Relaxed structures: P63/mmc WS2(0001) on P-3m1 MgO2H2(0001)

1 cell of WS2(0001) on 1 of MgO2H2(0001), with [1-210] along [11-20]; the film is strained by −1.5% and −1.5% in the plane and +1.3% along its normal. The learned potential PET-MAD placed the film on the substrate, for up to three pairs of terminations. DFT then relaxed up to 6 Å on each side of the interface, with the rest of the substrate held and the rest of the film rigid, and the same atoms of each slab alone.

The interface (8 H, 4 Mg, 8 O, 8 S and 4 W atoms), relaxed in r2SCAN+rVV10:
32
Lattice="3.1197 0 0 -1.5599 2.7018 0 0 0 56" pbc="T T F"
H 1.571 0.891 7.159
O 1.565 0.896 8.114
Mg -1.555 2.698 9.137
O 0.007 1.796 10.184
H 0.002 1.798 11.143
H 1.56 0.901 11.764
O 1.56 0.901 12.728
Mg 0 0 13.766
O 0 1.801 14.804
H 0 1.801 15.769
H 1.56 0.901 16.337
O 1.56 0.901 17.302
Mg 0 0 18.34
O 0 1.801 19.378
H -0.001 1.803 20.339
H 1.558 0.905 20.937
O 1.558 0.906 21.898
Mg -0.001 0.006 22.94
O -0.001 1.808 23.965
H -0.004 1.807 24.92
S 1.564 0.94 27.045
W 0.004 1.841 28.625
S 1.564 0.94 30.204
S 0.009 0.046 33.396
W 0.009 1.847 34.973
S 0.009 0.046 36.551
S 0.007 1.842 39.679
W 0.006 0.04 41.256
S 0.007 1.842 42.833
S 0.007 0.033 45.889
W 0.008 1.833 47.466
S 0.008 0.034 49.042

The strained slab of P63/mmc WS2(0001) alone (8 S and 4 W atoms), relaxed in r2SCAN+rVV10:
12
Lattice="3.1197 0 0 -1.5599 2.7018 0 0 0 35.84" pbc="T T F"
S 1.564 0.954 6.934
W 0.005 1.855 8.514
S 1.565 0.954 10.091
S 0.008 0.055 13.178
W 0.008 1.856 14.756
S 0.008 0.056 16.333
S 0.006 1.851 19.461
W 0.006 0.05 21.038
S 0.006 1.851 22.616
S 0.006 0.043 25.671
W 0.007 1.843 27.248
S 0.008 0.044 28.825
